Relaxed crystal structures

CaBe2N2 (I4/mcm), relaxed in PBE:
{"group": "I4/mcm", "cell": {"a": 5.561, "c": 6.905}, "sites": [["Ca", "4a", 0, 0, 0.25], ["Be", "8h", 0.3738, 0.8738, 0], ["N", "8h", 0.1694, 0.6694, 0]]}

MgTiN2 (R-3m), relaxed in PBE:
{"group": "R-3m", "cell": {"a": 3.026, "c": 15.035}, "sites": [["Mg", "3a", 0, 0, 0], ["Ti", "3b", 0, 0, 0.5], ["N", "6c", 0, 0, 0.2429]]}

BeTiN2 (Pna21), relaxed in PBE:
{"group": "Pna2_1", "cell": {"a": 5.45, "b": 6.224, "c": 4.607}, "sites": [["Ti", "4a", 0.0968, 0.626, 0.995], ["Be", "4a", 0.0772, 0.1244, 0.017], ["N", "4a", 0.0635, 0.1112, 0.3922], ["N", "4a", 0.093, 0.6334, 0.4218]]}

BeTiN2 (P3m1), relaxed in PBE:
{"group": "P3m1", "cell": {"a": 2.949, "c": 4.746}, "sites": [["Ti", "1a", 0, 0, 0], ["N", "1b", "1/3", "2/3", 0.2861], ["Be", "1c", "2/3", "1/3", 0.4389], ["N", "1c", "2/3", "1/3", 0.7929]]}

Li2TiN2 (P-3m1), relaxed in PBE:
{"group": "P-3m1", "cell": {"a": 3.076, "c": 5.438}, "sites": [["Ti", "1a", 0, 0, 0], ["N", "2d", "1/3", "2/3", 0.2108], ["Li", "2d", "1/3", "2/3", 0.6328]]}

CaBe5N4 (I-4), relaxed in PBE:
{"group": "I-4", "cell": {"a": 7.158, "c": 3.041}, "sites": [["Ca", "2a", 0, 0, 0], ["Be", "2c", 0, 0.5, 0.25], ["Be", "8g", 0.2067, 0.3475, 0.9571], ["N", "8g", 0.4123, 0.2178, -0.03]]}

MgTiN2 (P3m1), relaxed in PBE:
{"group": "P3m1", "cell": {"a": 3.094, "c": 5.343}, "sites": [["Ti", "1a", 0, 0, 0], ["N", "1b", "1/3", "2/3", 0.247], ["Mg", "1c", "2/3", "1/3", 0.4483], ["N", "1c", "2/3", "1/3", 0.8295]]}

CaAlTiN3 (P63mc), relaxed in PBE:
{"group": "P6_3mc", "cell": {"a": 3.133, "c": 16.182}, "sites": [["N", "2b", "1/3", "2/3", 0], ["Ti", "2a", 0, 0, 0.0754], ["N", "2b", "2/3", "1/3", 0.1354], ["Al", "2b", "2/3", "1/3", 0.2504], ["N", "2a", 0, 0, 0.2958], ["Ca", "2b", "1/3", "2/3", 0.4077]]}

Ti3N4 (I-43d), relaxed in PBE:
{"group": "I-43d", "cell": {"a": 6.358}, "sites": [["Ti", "12a", 0.375, 0, 0.25], ["N", "16c", 0.0576, 0.0576, 0.0576]]}

Be4TiN4 (P63mc), relaxed in PBE:
{"group": "P6_3mc", "cell": {"a": 2.902, "c": 19.254}, "sites": [["Ti", "2b", "1/3", "2/3", 0], ["N", "2a", 0, 0, 0.0712], ["Be", "2b", "2/3", "1/3", 0.1093], ["N", "2b", "2/3", "1/3", 0.1957], ["Be", "2a", 0, 0, 0.199], ["Be", "2b", "2/3", "1/3", 0.2826], ["N", "2a", 0, 0, 0.3205], ["Be", "2b", "1/3", "2/3", 0.3607], ["N", "2b", "1/3", "2/3", 0.4481]]}
